Relaxed surfaces of CaLiO (P4/nmm)

Miller indices refer to the conventional cell with roughly a = 3.4 Å, c = 8.1 Å. A slab's termination, or an adsorbate's site, needn't be the most stable one. Unless it was free, the lattice is the bulk crystal's, which may come from another functional.

A (110) slab (10 Ca, 10 Li and 10 O atoms), relaxed in r2SCAN:
30
Lattice="4.8162 0 0 0 7.9795 0 0 0 24.6524" pbc="T T F"
Li 0 2.961 7.285
Li 2.408 5.018 7.285
O 0 1.126 7.611
Ca 2.408 1.124 7.552
Ca 0 6.856 7.552
O 2.408 6.854 7.611
Ca 0 1.197 9.935
O 2.408 1.171 9.904
Li 2.408 3.108 9.856
Li 0 4.871 9.856
O 0 6.809 9.904
Ca 2.408 6.782 9.935
O 0 1.153 12.326
Ca 2.408 1.202 12.326
Li 0 3.115 12.326
Li 2.408 4.864 12.326
Ca 0 6.778 12.326
O 2.408 6.826 12.326
Ca 0 1.197 14.718
O 2.408 1.171 14.748
O 0 6.809 14.748
Ca 2.408 6.782 14.718
Li 2.408 3.108 14.796
Li 0 4.871 14.796
O 0 1.126 17.042
O 2.408 6.854 17.042
Ca 2.408 1.124 17.1
Ca 0 6.856 17.1
Li 0 2.961 17.367
Li 2.408 5.018 17.367

A (001) slab (4 Ca, 4 Li and 4 O atoms), relaxed in r2SCAN with the first 4 atoms held:
12
Lattice="3.4056 0 0 0 3.4056 0 0 0 29.0662" pbc="T T F"
O 2.554 2.554 13.549
Ca 0.851 0.851 13.577
Li 2.554 2.554 15.49
Li 0.851 0.851 17.275
Li 2.554 2.554 7.413
Li 0.851 0.851 9.271
O 0.851 0.851 11.23
Ca 2.554 2.554 11.209
O 0.851 0.851 19.198
Ca 2.554 2.554 19.191
Ca 0.851 0.851 21.545
O 2.554 2.554 21.482

A (111) slab (10 Ca, 10 Li and 10 O atoms), relaxed in r2SCAN:
30
Lattice="4.8162 0 0 2.4081 8.335 0 0 0 26.0312" pbc="T T F"
Li 4.816 3.818 7.425
Ca 2.408 5.569 8.145
O 4.816 5.529 8.152
O 2.408 7.673 8.848
Ca 4.816 7.729 8.774
Li 4.816 1.205 9.001
Li 2.408 2.959 9.744
O 2.408 4.821 10.363
Ca 4.816 4.797 10.378
Ca 2.408 7.092 11.09
O 4.816 7.05 11.055
Li 2.408 0.55 11.622
Li 4.816 2.255 12.045
Ca 2.408 4.075 12.655
O 4.816 4.1 12.662
O 2.408 6.308 13.369
Ca 4.816 6.334 13.376
Li 2.408 8.154 13.986
Li 2.408 1.523 14.409
Ca 4.816 3.316 14.941
O 2.408 3.358 14.976
Ca 2.408 5.612 15.654
O 4.816 5.587 15.668
Li 4.816 7.449 16.287
Li 4.816 0.868 17.031
O 4.816 2.735 17.183
Ca 2.408 2.68 17.257
Ca 4.816 4.839 17.886
O 2.408 4.879 17.879
Li 2.408 6.591 18.607

A (210) slab (14 Ca, 14 Li and 14 O atoms), relaxed in r2SCAN:
42
Lattice="7.6151 0 0 0 7.9795 0 0 0 24.9196" pbc="T T F"
Li 1.035 2.802 7.116
Ca 1.329 6.939 7.525
O 1.345 1.115 7.672
Li 3.543 5.021 8.072
Ca 3.462 1.223 8.362
O 3.428 6.874 8.376
Li 5.788 3.026 8.857
Ca 5.659 6.894 9.064
O 5.661 1.178 9.171
Li 0.365 4.922 9.596
Ca 0.357 1.208 9.725
O 0.374 6.848 9.678
Li 2.637 3.121 10.543
O 2.673 1.198 10.6
Ca 2.652 6.819 10.57
Li 4.978 4.877 11.244
O 4.965 6.818 11.287
Ca 4.955 1.227 11.358
O 7.253 1.16 12.1
Li 7.271 3.097 12.074
Ca 7.245 6.794 12.06
Li 1.867 4.882 12.846
O 1.885 6.82 12.819
Ca 1.893 1.186 12.859
O 4.173 1.161 13.632
Ca 4.183 6.753 13.562
Li 4.161 3.103 13.676
Ca 6.486 1.161 14.35
O 6.465 6.781 14.32
Li 6.501 4.858 14.377
O 1.149 1.131 15.241
Ca 1.166 6.772 15.195
Li 1.158 3.058 15.323
O 3.477 6.801 15.749
Ca 3.479 1.086 15.856
Li 3.35 4.954 16.062
O 5.711 1.106 16.543
Ca 5.676 6.756 16.558
Li 5.595 2.958 16.848
O 0.178 6.864 17.248
Ca 0.194 1.041 17.394
Li 0.488 5.178 17.804
